Relaxed structures from a DFT study of these cases:
- tricarbonyl(1,3-cyclohexadiene)ruthenium adsorbed on amorphous MoO3 with 4.1 OH per nm² (a model of molybdenum's native oxide)
- the reaction O-H* + Ru(chd)(CO)3 → O-Ru(CO)3(chd·H)* (Ru(chd)(CO)3 = tricarbonyl(1,3-cyclohexadiene)ruthenium) on amorphous MoO3 with 4.1 OH per nm² (a model of molybdenum's native oxide)
- the reaction Ru(chd)(CO)3 → Ru(chd)(CO)2* + CO (Ru(chd)(CO)3 = tricarbonyl(1,3-cyclohexadiene)ruthenium) on amorphous MoO3 with 4.1 OH per nm² (a model of molybdenum's native oxide)
- the reaction Ru(chd)(CO)3 → C9H7O3Ru* + H* (by C-H scission; Ru(chd)(CO)3 = tricarbonyl(1,3-cyclohexadiene)ruthenium) on amorphous MoO3 with 4.1 OH per nm² (a model of molybdenum's native oxide)

They can include metastable forms and reference structures, such as a clean host or a free molecule. Learned potentials proposed many of the starting structures, and made any amorphous part.

A slab (C9H14Mo24O78Ru), relaxed in r2SCAN+rVV10 with the first 43 atoms held:
126
Lattice="13 0 0 -6.5 11.2583 0 0 0 35" pbc="T T F"
O -2.15 4.494 6
O -0.95 9.185 7.228
O 8.567 1.091 7.396
Mo -2.117 4.834 7.626
O -1.539 6.527 7.747
O 6.435 5.624 7.984
O 9.152 5.327 8.115
O -0.499 4.086 8.322
O 10.257 3.019 8.43
O 5.812 8.746 8.506
O 2.169 2.164 8.592
O 3.189 4.625 8.637
Mo -1.074 8.255 8.609
O 0.763 7.199 8.722
Mo 8.962 1.84 8.828
O 2.924 8.847 8.979
O 7.749 3.328 9.081
Mo 7.602 5.463 9.164
O -2.623 8.65 9.317
O 4.824 2.537 9.488
Mo 2.947 3.269 9.6
O 0.022 9.267 9.84
O 9.829 0.616 9.915
O -0.38 1.605 9.936
O 7.693 7.056 9.885
Mo 1.635 8.255 9.87
Mo -0.29 3.282 9.985
O -5.095 9.765 10.029
O 7.378 1.193 10.089
Mo 6.277 8.704 10.109
O -2.503 11.09 10.23
Mo 6.331 2.698 10.397
O 1.331 3.843 10.587
O 6.424 4.612 10.554
O -1.199 6.78 10.633
O 5.244 7.024 10.683
O 5.21 9.742 10.908
Mo -3.538 9.984 10.949
O 9.081 5.018 10.977
O -1.529 3.874 11.064
O 2.178 7.141 11.236
O 3.85 4.557 11.278
O 2.118 9.838 11.312
O 3.046 2.054 11.461
Mo 9.019 0.251 11.62
O 9.074 2.456 11.715
Mo 4.909 5.763 11.883
O -2.707 8.592 11.977
O 5.967 2.438 12.053
Mo 9.679 4.044 12.28
Mo -1.504 7.236 12.258
O -4.086 10.901 12.347
O 7.111 8.268 12.351
O 10.323 0.202 12.658
O 7.533 0.503 12.848
O 0.164 7.735 12.774
O -2.135 5.752 12.937
O 0.865 2.05 13.025
O 6.162 5.14 13.049
Mo 2.765 1.692 13.143
O 3.914 6.657 13.086
Mo 1.945 7.028 13.212
O 11.115 3.114 13.497
O 4.565 0.72 13.616
O 8.63 4.406 13.631
O 1.461 5.521 13.78
O 3.342 3.082 13.893
Mo 6.287 1.161 13.992
Mo 7.057 8.377 14.086
Mo -0.515 2.27 14.243
O -1.884 8.011 14.45
O 2.179 8.097 14.533
O 6.593 2.851 14.6
O 5.636 9.253 14.643
O -4.522 9.158 14.726
O 7.16 6.717 14.838
O 11.956 0.727 14.872
O 2.156 0.752 14.908
Mo 6.752 4.749 14.868
H 2.82 9.47 15.031
H -2.238 10.707 14.962
O 3.281 10.313 15.308
O 6.582 0.232 15.354
O 0.055 3.212 15.544
O 5.279 4.937 15.619
O -2.479 10.349 15.84
H -0.842 4.627 15.935
H 8.48 6.853 16.016
Mo -2.467 8.34 16.039
O -1.564 5.273 16.116
O 7.951 4.632 16.248
Mo 4.835 10.443 16.249
H 2.64 4.619 16.258
O -3.601 6.784 16.352
Mo -4.41 11.025 16.407
O 10.13 2.907 16.53
H 1.334 5.725 16.621
O -6.147 10.661 16.602
H 3.646 6.857 16.663
Mo 9.843 4.58 16.801
H 10.616 1.452 17.082
C 2.21 5.227 17.057
O -1.18 8.074 17.06
O 4.793 9.108 17.256
O -3.892 9.245 17.334
O 10.878 0.535 17.385
C 3.2 6.288 17.473
O 2.438 0.847 17.634
O 5.195 2.81 17.672
H -4.594 8.706 17.726
H 2.01 3.301 18.053
O 6.952 7.155 18.063
C 5.002 3.815 18.188
C 1.799 4.353 18.251
H 0.718 4.422 18.424
O 9.854 4.782 18.465
C 6.067 6.528 18.464
C 3.017 6.987 18.708
H 3.251 8.036 18.834
Ru 4.59 5.479 19.031
C 2.51 4.782 19.517
C 2.651 6.174 19.808
H 2.398 4.117 20.367
C 5.361 5.104 20.747
H 2.597 6.576 20.812
O 5.802 4.866 21.776

A slab (C9H14Mo24O78Ru), relaxed in r2SCAN+rVV10 with the first 43 atoms held:
126
Lattice="13 0 0 -6.5 11.2583 0 0 0 35" pbc="T T F"
O -2.15 4.494 6
O -0.95 9.185 7.228
O 8.567 1.091 7.396
Mo -2.117 4.834 7.626
O -1.539 6.527 7.747
O 6.435 5.624 7.984
O 9.152 5.327 8.115
O -0.499 4.086 8.322
O 10.257 3.019 8.43
O 5.812 8.746 8.506
O 2.169 2.164 8.592
O 3.189 4.625 8.637
Mo -1.074 8.255 8.609
O 0.763 7.199 8.722
Mo 8.962 1.84 8.828
O 2.924 8.847 8.979
O 7.749 3.328 9.081
Mo 7.602 5.463 9.164
O -2.623 8.65 9.317
O 4.824 2.537 9.488
Mo 2.947 3.269 9.6
O 0.022 9.267 9.84
O 9.829 0.616 9.915
O -0.38 1.605 9.936
O 7.693 7.056 9.885
Mo 1.635 8.255 9.87
Mo -0.29 3.282 9.985
O -5.095 9.765 10.029
O 7.378 1.193 10.089
Mo 6.277 8.704 10.109
O -2.503 11.09 10.23
Mo 6.331 2.698 10.397
O 1.331 3.843 10.587
O 6.424 4.612 10.554
O -1.199 6.78 10.633
O 5.244 7.024 10.683
O 5.21 9.742 10.908
Mo -3.538 9.984 10.949
O 9.081 5.018 10.977
O -1.529 3.874 11.064
O 2.178 7.141 11.236
O 3.85 4.557 11.278
O 2.118 9.838 11.312
O 3.024 2.063 11.445
Mo 9.025 0.251 11.624
O 9.086 2.446 11.698
Mo 4.908 5.765 11.884
O -2.702 8.592 11.992
O 5.997 2.454 12.059
Mo 9.68 4.036 12.272
Mo -1.511 7.226 12.261
O -4.104 10.903 12.333
O 7.142 8.273 12.362
O 10.327 0.192 12.661
O 0.156 7.731 12.774
O 7.551 0.503 12.883
O -2.142 5.733 12.928
O 0.838 2.006 13.027
Mo 2.746 1.696 13.125
O 6.163 5.16 13.053
O 3.91 6.661 13.087
Mo 1.951 7.063 13.212
O 4.564 0.795 13.477
O 11.099 3.093 13.504
O 8.613 4.373 13.616
O 3.277 3.1 13.888
O 1.484 5.579 13.857
Mo 6.246 1.152 13.961
Mo 7.127 8.364 14.099
Mo -0.529 2.25 14.251
O -1.872 7.919 14.497
O 2.204 8.19 14.481
O 6.565 2.812 14.617
O -4.448 9.151 14.729
O 5.711 9.23 14.684
O 7.235 6.696 14.841
O 2.245 0.717 14.898
O 11.973 0.708 14.9
Mo 6.778 4.726 14.856
H 2.885 9.48 15.05
O 6.385 0.166 15.344
O 3.36 10.294 15.391
O 0.075 3.202 15.531
O 5.298 4.949 15.596
H -1.532 10.729 15.805
H -0.833 4.591 15.944
H 8.511 6.786 16
O -2.379 10.251 15.994
H 2.747 4.404 16.111
O -1.563 5.223 16.139
Mo -2.43 8.261 16.093
O 7.983 4.574 16.241
Mo 4.927 10.413 16.305
O -3.599 6.73 16.413
H 3.394 6.851 16.371
Mo -4.31 10.995 16.395
O 10.168 2.841 16.548
O -6.057 10.675 16.607
Mo 9.852 4.511 16.825
C 2.524 4.951 17.02
H 10.694 1.409 17.135
O -1.137 7.958 17.101
C 2.883 6.317 17.164
O 4.91 9.067 17.302
O -3.92 9.168 17.337
O 10.981 0.502 17.449
O 2.566 0.83 17.605
H -4.669 8.639 17.639
O 5.457 2.468 17.831
C 4.971 3.463 18.129
H 1.903 3.246 18.158
C 2.015 4.324 18.194
O 6.678 6.754 18.24
C 5.716 6.138 18.379
O 9.864 4.703 18.491
Ru 4.108 5.122 18.543
C 2.687 6.874 18.461
H 0.045 4.984 18.646
H 3.114 7.856 18.636
H 0.632 7.192 18.894
C 1.048 5.065 19.086
C 1.441 6.542 19.247
H 0.993 4.568 20.056
H 1.599 6.788 20.298
C 4.022 4.968 20.442
O 3.896 4.903 21.577

A slab (C9H14Mo24O78Ru), relaxed in r2SCAN+rVV10 with the first 43 atoms held:
126
Lattice="13 0 0 -6.5 11.2583 0 0 0 35" pbc="T T F"
O -2.15 4.494 6
O -0.95 9.185 7.228
O 8.567 1.091 7.396
Mo -2.117 4.834 7.626
O -1.539 6.527 7.747
O 6.435 5.624 7.984
O 9.152 5.327 8.115
O -0.499 4.086 8.322
O 10.257 3.019 8.43
O 5.812 8.746 8.506
O 2.169 2.164 8.592
O 3.189 4.625 8.637
Mo -1.074 8.255 8.609
O 0.763 7.199 8.722
Mo 8.962 1.84 8.828
O 2.924 8.847 8.979
O 7.749 3.328 9.081
Mo 7.602 5.463 9.164
O -2.623 8.65 9.317
O 4.824 2.537 9.488
Mo 2.947 3.269 9.6
O 0.022 9.267 9.84
O 9.829 0.616 9.915
O -0.38 1.605 9.936
O 7.693 7.056 9.885
Mo 1.635 8.255 9.87
Mo -0.29 3.282 9.985
O -5.095 9.765 10.029
O 7.378 1.193 10.089
Mo 6.277 8.704 10.109
O -2.503 11.09 10.23
Mo 6.331 2.698 10.397
O 1.331 3.843 10.587
O 6.424 4.612 10.554
O -1.199 6.78 10.633
O 5.244 7.024 10.683
O 5.21 9.742 10.908
Mo -3.538 9.984 10.949
O 9.081 5.018 10.977
O -1.529 3.874 11.064
O 2.178 7.141 11.236
O 3.85 4.557 11.278
O 2.118 9.838 11.312
O 3.022 2.062 11.447
Mo 9.019 0.252 11.622
O 9.08 2.449 11.704
Mo 4.907 5.764 11.885
O -2.702 8.592 11.991
O 5.994 2.456 12.058
Mo 9.681 4.038 12.273
Mo -1.507 7.23 12.261
O 7.141 8.266 12.35
O -4.104 10.902 12.334
O 10.322 0.195 12.659
O 0.163 7.739 12.771
O 7.542 0.501 12.884
O -2.137 5.739 12.93
O 0.838 2.004 13.033
Mo 2.746 1.699 13.13
O 6.161 5.142 13.05
O 3.906 6.652 13.086
Mo 1.936 7.02 13.211
O 4.569 0.793 13.476
O 11.103 3.098 13.505
O 8.623 4.385 13.622
O 1.445 5.51 13.762
O 3.285 3.102 13.883
Mo 6.245 1.165 13.961
Mo 7.128 8.365 14.086
Mo -0.535 2.24 14.25
O -1.855 7.928 14.488
O 2.175 8.073 14.545
O 6.568 2.834 14.602
O -4.448 9.158 14.706
O 5.708 9.225 14.668
O 7.232 6.697 14.83
O 2.253 0.721 14.904
O 11.949 0.694 14.88
Mo 6.771 4.742 14.863
H 2.874 9.397 15.076
O 6.388 0.198 15.356
O 3.343 10.23 15.372
O 0.063 3.171 15.548
O 5.303 4.96 15.617
H -1.535 10.738 15.812
H -0.816 4.554 15.986
H 8.521 6.788 16.03
O -2.375 10.25 15.995
Mo -2.413 8.262 16.086
H 2.614 4.626 16.217
O 7.966 4.58 16.24
O -1.532 5.202 16.183
Mo 4.912 10.4 16.281
O -3.566 6.706 16.379
Mo -4.32 10.98 16.391
O 10.137 2.842 16.515
H 1.332 5.755 16.594
O -6.07 10.669 16.584
H 3.673 6.827 16.673
Mo 9.854 4.512 16.819
C 2.193 5.227 17.025
H 10.66 1.399 17.095
O -1.118 7.959 17.087
O -3.927 9.14 17.308
O 4.917 9.076 17.305
O 10.946 0.495 17.412
C 3.206 6.255 17.469
O 2.547 0.792 17.622
O 5.123 2.734 17.574
H -4.673 8.602 17.61
H 1.939 3.287 17.98
C 4.944 3.724 18.124
O 6.961 7.007 18.063
C 1.752 4.34 18.198
H 0.671 4.432 18.365
O 9.838 4.678 18.487
C 6.068 6.392 18.464
C 3.038 6.93 18.718
H 3.306 7.968 18.867
Ru 4.566 5.371 19.015
C 2.464 4.724 19.477
C 2.644 6.104 19.799
H 2.328 4.045 20.313
C 5.322 4.925 20.722
H 2.598 6.486 20.811
O 5.753 4.646 21.744

A slab (C8H14Mo24O77Ru), relaxed in r2SCAN+rVV10 with the first 43 atoms held:
124
Lattice="13 0 0 -6.5 11.2583 0 0 0 35" pbc="T T F"
O -2.15 4.494 6
O -0.95 9.185 7.229
O 8.567 1.091 7.396
Mo -2.117 4.834 7.626
O -1.539 6.527 7.747
O 6.435 5.624 7.984
O 9.152 5.327 8.115
O -0.499 4.086 8.322
O 10.257 3.019 8.43
O 5.812 8.746 8.506
O 2.169 2.164 8.592
O 3.189 4.625 8.637
Mo -1.074 8.255 8.609
O 0.763 7.199 8.722
Mo 8.962 1.84 8.828
O 2.924 8.847 8.979
O 7.749 3.328 9.081
Mo 7.602 5.463 9.164
O -2.623 8.65 9.317
O 4.824 2.537 9.488
Mo 2.947 3.269 9.6
O 0.022 9.267 9.84
O 9.829 0.616 9.915
O -0.38 1.605 9.937
O 7.693 7.056 9.885
Mo 1.635 8.255 9.87
Mo -0.29 3.282 9.985
O -5.095 9.765 10.029
O 7.378 1.193 10.089
Mo 6.277 8.704 10.109
O -2.503 11.09 10.23
Mo 6.331 2.698 10.397
O 1.331 3.843 10.587
O 6.424 4.612 10.554
O -1.199 6.78 10.633
O 5.244 7.024 10.683
O 5.21 9.742 10.908
Mo -3.538 9.984 10.949
O 9.081 5.018 10.977
O -1.529 3.874 11.064
O 2.178 7.141 11.236
O 3.85 4.557 11.278
O 2.118 9.838 11.312
O 3.05 2.057 11.457
Mo 9.034 0.252 11.63
O 9.099 2.449 11.699
Mo 4.904 5.765 11.892
O -2.725 8.58 11.975
O 5.962 2.438 12.05
Mo 9.695 4.039 12.264
Mo -1.512 7.237 12.256
O -4.087 10.896 12.348
O 7.109 8.256 12.388
O 10.334 0.195 12.674
O 7.553 0.529 12.838
O 0.154 7.768 12.751
O -2.133 5.748 12.94
O 0.852 2.007 13.006
Mo 2.772 1.691 13.135
O 6.092 5.136 13.118
O 3.901 6.684 13.077
Mo 1.951 7.121 13.196
O 11.112 3.101 13.512
O 4.537 0.738 13.623
O 8.604 4.386 13.603
O 3.289 3.101 13.896
O 1.473 5.658 13.884
Mo 6.29 1.14 14
Mo 7.073 8.377 14.124
Mo -0.499 2.268 14.244
O -1.875 8.016 14.436
O 2.206 8.296 14.421
O 6.613 2.806 14.61
O 5.663 9.287 14.678
Mo 6.904 4.704 14.84
O -4.495 9.145 14.773
O 2.148 0.758 14.914
O 7.165 6.73 14.886
H -2.243 10.728 14.92
O 11.994 0.754 14.952
H 2.843 9.588 15.017
O 6.592 0.189 15.347
O 3.318 10.385 15.395
O 0.124 3.262 15.484
H 2.385 4.568 15.814
O -2.456 10.372 15.809
H -0.775 4.687 15.854
O 5.519 4.825 15.901
H 8.545 6.849 15.951
Mo -2.437 8.364 16.028
O -1.498 5.32 16.073
H 3.06 6.943 16.15
O 8.142 4.582 16.212
Mo 4.89 10.429 16.304
O -3.575 6.836 16.392
Mo -4.367 11.043 16.415
O 10.332 2.915 16.698
O -6.087 10.644 16.654
Mo 9.969 4.588 16.848
C 2.509 4.982 16.807
C 2.864 6.329 17.021
O -1.137 8.108 17.04
H 10.771 1.431 17.219
O 4.848 9.056 17.265
O -3.792 9.306 17.384
O 10.989 0.495 17.493
O 2.497 0.886 17.628
Ru 4.56 4.885 17.635
H -4.472 8.784 17.825
H 2.383 3.065 17.871
C 2.549 4.131 17.95
H 1.409 7.444 18.071
C 2.418 7.059 18.261
C 5.581 3.495 18.424
H 3.053 7.932 18.417
O 9.961 4.918 18.495
C 5.441 6.211 18.655
O 6.17 2.668 18.953
C 2.965 4.773 19.158
O 5.914 6.994 19.345
C 2.429 6.144 19.495
H 1.417 6.022 19.899
H 3.16 4.125 20.007
H 3.025 6.585 20.296

A slab (H6Mo24O75), relaxed in r2SCAN+rVV10 with the first 43 atoms held:
105
Lattice="13 0 0 -6.5 11.2583 0 0 0 35" pbc="T T F"
O -2.15 4.494 6
O -0.95 9.185 7.228
O 8.567 1.091 7.396
Mo -2.117 4.834 7.626
O -1.539 6.527 7.747
O 6.435 5.624 7.984
O 9.152 5.327 8.115
O -0.499 4.086 8.322
O 10.257 3.019 8.43
O 5.812 8.746 8.506
O 2.169 2.164 8.592
O 3.189 4.625 8.637
Mo -1.074 8.255 8.609
O 0.763 7.199 8.722
Mo 8.962 1.84 8.828
O 2.924 8.847 8.979
O 7.749 3.328 9.081
Mo 7.602 5.463 9.164
O -2.623 8.65 9.317
O 4.824 2.537 9.488
Mo 2.947 3.269 9.6
O 0.022 9.267 9.84
O 9.829 0.616 9.915
O -0.38 1.605 9.936
O 7.693 7.056 9.885
Mo 1.635 8.255 9.87
Mo -0.29 3.282 9.985
O -5.095 9.765 10.029
O 7.378 1.193 10.089
Mo 6.277 8.704 10.109
O -2.503 11.09 10.23
Mo 6.331 2.698 10.397
O 1.331 3.843 10.587
O 6.424 4.612 10.554
O -1.199 6.78 10.633
O 5.244 7.024 10.683
O 5.21 9.742 10.908
Mo -3.538 9.984 10.949
O 9.081 5.018 10.977
O -1.529 3.874 11.064
O 2.178 7.141 11.236
O 3.85 4.557 11.278
O 2.118 9.838 11.312
O 3.028 2.049 11.451
Mo 9.021 0.252 11.622
O 9.066 2.452 11.706
Mo 4.905 5.764 11.887
O -2.71 8.589 11.974
O 5.966 2.443 12.054
Mo 9.673 4.039 12.28
Mo -1.504 7.235 12.258
O 7.153 8.267 12.339
O -4.087 10.896 12.351
O 10.314 0.199 12.675
O 7.528 0.509 12.84
O 0.164 7.753 12.761
O -2.129 5.748 12.936
O 0.836 2.009 13.037
Mo 2.738 1.689 13.131
O 6.128 5.135 13.085
O 3.916 6.68 13.074
Mo 1.957 7.1 13.215
O 11.112 3.078 13.47
O 4.561 0.727 13.603
O 8.624 4.404 13.624
O 3.312 3.079 13.879
O 1.489 5.631 13.883
Mo 6.279 1.172 13.979
Mo 7.087 8.387 14.073
Mo -0.538 2.251 14.268
O -1.869 8.004 14.434
O 2.215 8.255 14.458
O 6.551 2.861 14.617
O 5.684 9.31 14.593
O -4.481 9.125 14.748
O 7.127 6.735 14.844
O 2.167 0.741 14.905
Mo 6.713 4.751 14.909
H -2.231 10.703 14.921
O 11.972 0.717 14.972
H 2.825 9.542 15.063
O 6.577 0.24 15.34
O 3.312 10.35 15.422
O 0.073 3.252 15.494
O 5.283 4.942 15.737
H -0.788 4.754 15.843
O -2.446 10.354 15.81
H 8.496 6.869 15.936
O -1.535 5.362 16.029
Mo -2.446 8.343 16.022
O 7.956 4.658 16.219
O 10.143 2.962 16.264
Mo 4.905 10.394 16.279
O -3.621 6.821 16.364
Mo -4.354 11.042 16.416
O -6.076 10.628 16.647
Mo 9.897 4.581 16.694
O -1.161 8.088 17.045
O 4.926 8.957 17.132
O -3.797 9.291 17.375
O 11.038 0.383 17.593
O 2.493 0.887 17.622
H -4.487 8.771 17.801
O 9.948 4.628 18.375
H 11.233 0.271 18.53

A slab (C9H14Mo24O78Ru), relaxed in r2SCAN+rVV10 with the first 43 atoms held:
126
Lattice="13 0 0 -6.5 11.2583 0 0 0 35" pbc="T T F"
O -2.151 4.494 6
O -0.95 9.185 7.228
O 8.567 1.091 7.396
Mo -2.117 4.834 7.626
O -1.539 6.527 7.747
O 6.435 5.624 7.984
O 9.152 5.327 8.115
O -0.499 4.087 8.322
O 10.257 3.019 8.429
O 5.813 8.746 8.506
O 2.169 2.164 8.592
O 3.189 4.625 8.637
Mo -1.074 8.255 8.609
O 0.763 7.199 8.722
Mo 8.963 1.84 8.828
O 2.924 8.847 8.979
O 7.749 3.328 9.081
Mo 7.602 5.463 9.164
O -2.623 8.65 9.317
O 4.824 2.537 9.488
Mo 2.947 3.269 9.6
O 0.022 9.267 9.84
O 9.829 0.616 9.915
O -0.38 1.605 9.936
O 7.693 7.056 9.885
Mo 1.635 8.255 9.87
Mo -0.291 3.282 9.985
O -5.095 9.765 10.029
O 7.378 1.193 10.089
Mo 6.277 8.704 10.109
O -2.503 11.09 10.23
Mo 6.331 2.698 10.397
O 1.331 3.843 10.587
O 6.424 4.612 10.554
O -1.199 6.78 10.633
O 5.244 7.024 10.683
O 5.21 9.742 10.908
Mo -3.538 9.984 10.949
O 9.081 5.018 10.977
O -1.529 3.874 11.064
O 2.178 7.141 11.236
O 3.85 4.557 11.278
O 2.118 9.838 11.312
O 3.061 2.054 11.475
Mo 9.049 0.241 11.632
O 9.119 2.472 11.761
Mo 4.933 5.743 11.88
O 5.966 2.387 12.042
O -2.686 8.607 11.979
Mo -1.445 7.292 12.244
Mo 9.72 4.064 12.269
O -4.109 10.883 12.349
O 7.101 8.241 12.396
O 10.385 0.188 12.632
O 0.18 7.857 12.701
O 7.627 0.512 12.891
O 0.838 1.979 12.987
O -2.024 5.772 13.002
O 6.143 5.17 13.094
O 3.886 6.64 13.123
Mo 2.838 1.65 13.153
Mo 2.016 7.07 13.2
O -1.74 3.124 13.484
O 4.506 0.722 13.639
O 8.772 4.442 13.698
O 1.33 5.63 13.763
O 3.219 3.092 13.933
Mo 6.313 1.122 14.001
Mo 7.013 8.345 14.125
Mo -0.413 2.28 14.239
O -1.827 8.071 14.419
O 2.127 8.216 14.482
O 6.605 2.767 14.579
H -1.666 5.566 14.559
O 5.591 9.25 14.673
O -4.533 9.113 14.77
O 12.053 0.773 14.876
Mo 6.683 4.711 14.92
O 7.105 6.713 14.924
H 2.759 9.568 14.922
O 2.073 0.745 14.96
H -2.253 10.757 15.005
O 3.261 10.391 15.216
O 6.497 0.125 15.35
O 0.315 3.381 15.502
H -0.71 4.728 15.524
O -1.485 5.345 15.522
O 5.279 4.775 15.796
H 8.505 6.774 15.759
H 2.716 4.855 15.855
O -2.525 10.352 15.857
Mo -2.495 8.355 15.98
O -3.573 6.723 16.132
O 10.416 2.963 16.208
Mo 4.768 10.415 16.229
O 8.037 4.475 16.34
Mo -4.483 10.943 16.405
H 1.965 2.64 16.525
Mo 9.829 4.575 16.551
O 6.783 10.559 16.634
C 1.291 3.467 16.726
C 2.001 4.759 16.662
H 1.496 6.923 16.681
H 10.703 1.518 16.882
C 1.355 5.954 17.143
O -1.262 8.02 17.057
O 10.873 0.607 17.273
O 4.548 9.141 17.283
O -3.915 9.167 17.34
O 2.369 0.724 17.675
H -0.61 3.12 17.696
H -4.614 8.628 17.728
C 0.438 3.279 17.975
O 5.381 6.501 18.116
O 10.154 4.794 18.181
C 0.59 5.794 18.319
C 4.348 6.046 18.293
H 0.756 2.375 18.496
Ru 2.68 5.195 18.735
H 0.156 6.65 18.819
C 0.575 4.479 18.88
C 3.488 3.543 19.264
O 3.956 2.555 19.594
H 0.126 4.373 19.86
C 2.717 5.995 20.462
O 2.698 6.465 21.505

A slab (C9H14Mo24O78Ru), relaxed in r2SCAN+rVV10 with the first 43 atoms held:
126
Lattice="13 0 0 -6.5 11.2583 0 0 0 35" pbc="T T F"
O -2.151 4.494 6
O -0.95 9.185 7.228
O 8.567 1.091 7.396
Mo -2.117 4.834 7.626
O -1.539 6.527 7.747
O 6.435 5.624 7.984
O 9.152 5.327 8.115
O -0.499 4.087 8.322
O 10.257 3.019 8.429
O 5.813 8.746 8.506
O 2.169 2.164 8.592
O 3.189 4.625 8.637
Mo -1.074 8.255 8.609
O 0.763 7.199 8.722
Mo 8.963 1.84 8.828
O 2.924 8.847 8.979
O 7.749 3.328 9.081
Mo 7.602 5.463 9.164
O -2.623 8.65 9.317
O 4.824 2.537 9.488
Mo 2.947 3.269 9.6
O 0.022 9.267 9.84
O 9.829 0.616 9.915
O -0.38 1.605 9.936
O 7.693 7.056 9.885
Mo 1.635 8.255 9.87
Mo -0.291 3.282 9.985
O -5.095 9.765 10.029
O 7.378 1.193 10.089
Mo 6.277 8.704 10.109
O -2.503 11.09 10.23
Mo 6.331 2.698 10.397
O 1.331 3.843 10.587
O 6.424 4.612 10.554
O -1.199 6.78 10.633
O 5.244 7.024 10.683
O 5.21 9.742 10.908
Mo -3.538 9.984 10.949
O 9.081 5.018 10.977
O -1.529 3.874 11.064
O 2.178 7.141 11.236
O 3.85 4.557 11.278
O 2.118 9.838 11.312
O 3.052 2.055 11.447
Mo 9.038 0.244 11.625
O 9.104 2.479 11.762
Mo 4.92 5.75 11.877
O -2.691 8.594 11.985
O 5.989 2.434 12.053
Mo -1.447 7.292 12.244
Mo 9.71 4.064 12.274
O -4.099 10.881 12.347
O 7.103 8.224 12.364
O 10.37 0.205 12.628
O 0.188 7.868 12.694
O 7.593 0.512 12.85
O 0.793 2.093 12.914
O -2.027 5.778 13.006
O 6.14 5.141 13.062
O 3.896 6.643 13.11
Mo 2.785 1.677 13.163
Mo 2 7.103 13.197
O -1.801 3.146 13.509
O 4.589 0.74 13.611
O 8.749 4.46 13.697
O 1.34 5.674 13.81
Mo 6.324 1.135 14.006
O 3.236 3.089 13.963
Mo 7.043 8.346 14.094
Mo -0.418 2.329 14.204
O -1.802 8.056 14.421
O 2.164 8.251 14.46
O 6.647 2.778 14.638
H -1.7 5.572 14.576
O 5.619 9.226 14.629
O -4.509 9.12 14.716
O 2.104 0.749 14.869
O 12.095 0.822 14.867
Mo 6.676 4.732 14.903
O 7.143 6.71 14.908
H 2.853 9.674 14.928
H -2.221 10.754 14.949
O 3.371 10.478 15.194
O 6.578 0.123 15.329
O 0.277 3.444 15.49
H -0.745 4.715 15.54
O -1.523 5.34 15.538
O 5.236 4.84 15.712
H 2.712 4.856 15.846
H 8.518 6.802 15.754
O -2.488 10.359 15.81
Mo -2.463 8.365 15.981
O -3.565 6.744 16.138
O 10.337 2.981 16.251
Mo 4.861 10.424 16.262
O 7.987 4.527 16.355
Mo -4.427 10.962 16.359
H 1.92 2.649 16.476
Mo 9.795 4.593 16.56
O 6.799 10.523 16.578
C 1.261 3.481 16.694
C 1.998 4.763 16.654
H 1.517 6.933 16.688
H 10.735 1.476 16.964
C 1.364 5.961 17.141
O -1.229 8.039 17.058
O 4.552 9.108 17.241
O -3.896 9.179 17.306
O 10.946 0.589 17.351
O 2.392 0.774 17.606
H -0.627 3.126 17.689
H -4.598 8.642 17.69
C 0.424 3.286 17.955
O 5.391 6.464 18.104
O 10.128 4.835 18.184
C 0.597 5.8 18.315
C 4.353 6.02 18.286
H 0.749 2.379 18.466
Ru 2.681 5.181 18.727
H 0.17 6.655 18.822
C 0.571 4.481 18.866
C 3.476 3.521 19.251
O 3.938 2.531 19.585
H 0.122 4.371 19.847
C 2.724 5.975 20.459
O 2.709 6.441 21.504
